Relaxed structures from a DFT study of these cases:
- pentakis(dimethylamido)tantalum adsorbed on bare Mo(110)
- the reaction Ta(NMe2)5 → TaC8H23N4* + C2H6N* + H* (in which further bonds part too; Ta(NMe2)5 = pentakis(dimethylamido)tantalum) on bare Mo(110)
- the reaction Ta(NMe2)5 → TaC8H24N4* + C2H6N* (Ta(NMe2)5 = pentakis(dimethylamido)tantalum) on bare Mo(110)
- the reaction Ta(NMe2)5 → Ta(NMe2)4* + NMe2* (Ta(NMe2)5 = pentakis(dimethylamido)tantalum) on bare Mo(110)

They can include metastable forms and reference structures, such as a clean host or a free molecule. Learned potentials proposed many of the starting structures, and made any amorphous part.

A slab (C10H30Mo64N5Ta), relaxed in r2SCAN+rVV10 with the first 32 atoms held:
110
Lattice="10.8912 0 0 -3.6304 10.2683 0 0 0 30" pbc="T T F"
Mo 0.908 1.284 6
Mo 3.63 1.284 6
Mo 6.353 1.284 6
Mo 9.076 1.284 6
Mo 0 3.851 6
Mo 2.723 3.851 6
Mo 5.446 3.851 6
Mo 8.168 3.851 6
Mo -0.908 6.418 6
Mo 1.815 6.418 6
Mo 4.538 6.418 6
Mo 7.261 6.418 6
Mo -1.815 8.985 6
Mo 0.908 8.985 6
Mo 3.63 8.985 6
Mo 6.353 8.985 6
Mo 0 0 8.223
Mo 2.723 0 8.223
Mo 5.446 0 8.223
Mo 8.168 0 8.223
Mo -0.908 2.567 8.223
Mo 1.815 2.567 8.223
Mo 4.538 2.567 8.223
Mo 7.261 2.567 8.223
Mo -1.815 5.134 8.223
Mo 0.908 5.134 8.223
Mo 3.63 5.134 8.223
Mo 6.353 5.134 8.223
Mo -2.723 7.701 8.223
Mo 0 7.701 8.223
Mo 2.723 7.701 8.223
Mo 5.446 7.701 8.223
Mo 0.915 1.271 10.45
Mo 3.623 1.28 10.437
Mo 6.349 1.285 10.447
Mo 1.811 6.413 10.413
Mo 7.253 6.434 10.434
Mo -1.801 8.976 10.448
Mo 6.364 8.982 10.448
Mo 9.066 1.29 10.456
Mo 0.002 3.836 10.454
Mo 2.698 3.863 10.452
Mo 5.447 3.861 10.459
Mo 8.147 3.865 10.468
Mo -0.878 6.401 10.478
Mo 4.532 6.433 10.476
Mo 0.931 8.969 10.471
Mo 3.641 8.993 10.453
Mo 8.175 0.047 12.529
Mo 4.509 2.574 12.518
Mo 9.974 2.558 12.544
Mo 9.064 5.15 12.541
Mo 5.41 0.033 12.577
Mo 1.825 2.531 12.597
Mo 3.566 5.217 12.614
Mo 0.04 7.649 12.633
Mo 5.521 7.643 12.598
Mo 8.157 7.694 12.576
Mo -0.924 10.225 12.556
Mo -3.617 10.251 12.569
Mo 7.304 2.606 12.661
Mo 6.28 5.083 12.691
Mo 0.923 5.112 12.799
Mo 2.732 7.744 12.755
N 6.575 3.708 14.414
H 4.867 2.37 14.572
H 6.157 0.2 14.703
H 1.307 2.389 14.68
H 4.646 9.719 14.827
H 2.845 3.376 14.864
H 8.279 4.816 14.919
H 5.064 7.984 14.95
N 2.975 8.4 14.93
N 1.061 4.485 15.031
H -1.32 7.189 14.984
Ta 1.974 6.453 15.093
H 1.116 9.407 15.141
C 5.47 3.106 15.158
C 1.816 3.256 15.198
H -0.725 3.384 15.262
C 4.344 8.746 15.274
C 2.18 9.576 15.292
C 7.533 4.189 15.409
H 4.783 3.847 15.574
H -0.857 5.123 15.591
C -0.215 4.259 15.695
H 5.289 6.238 15.795
H 8.046 3.358 15.913
C -0.946 7.581 15.938
H -1.106 8.67 15.931
H 5.86 2.477 15.974
N 0.448 7.247 16.122
H 1.829 2.912 16.243
H 7.04 4.807 16.167
H 2.352 9.872 16.337
N 3.343 5.751 16.439
H 4.471 8.878 16.361
C 4.735 6.045 16.714
H -0.07 4.058 16.77
H -1.56 7.161 16.751
H 5.208 5.188 17.212
H 4.853 6.901 17.395
H 1.72 4.886 17.493
C 0.855 7.664 17.464
C 2.794 5.048 17.59
H 1.931 7.549 17.614
H 0.608 8.721 17.626
H 3.28 4.07 17.732
H 0.333 7.079 18.233
H 2.956 5.624 18.513
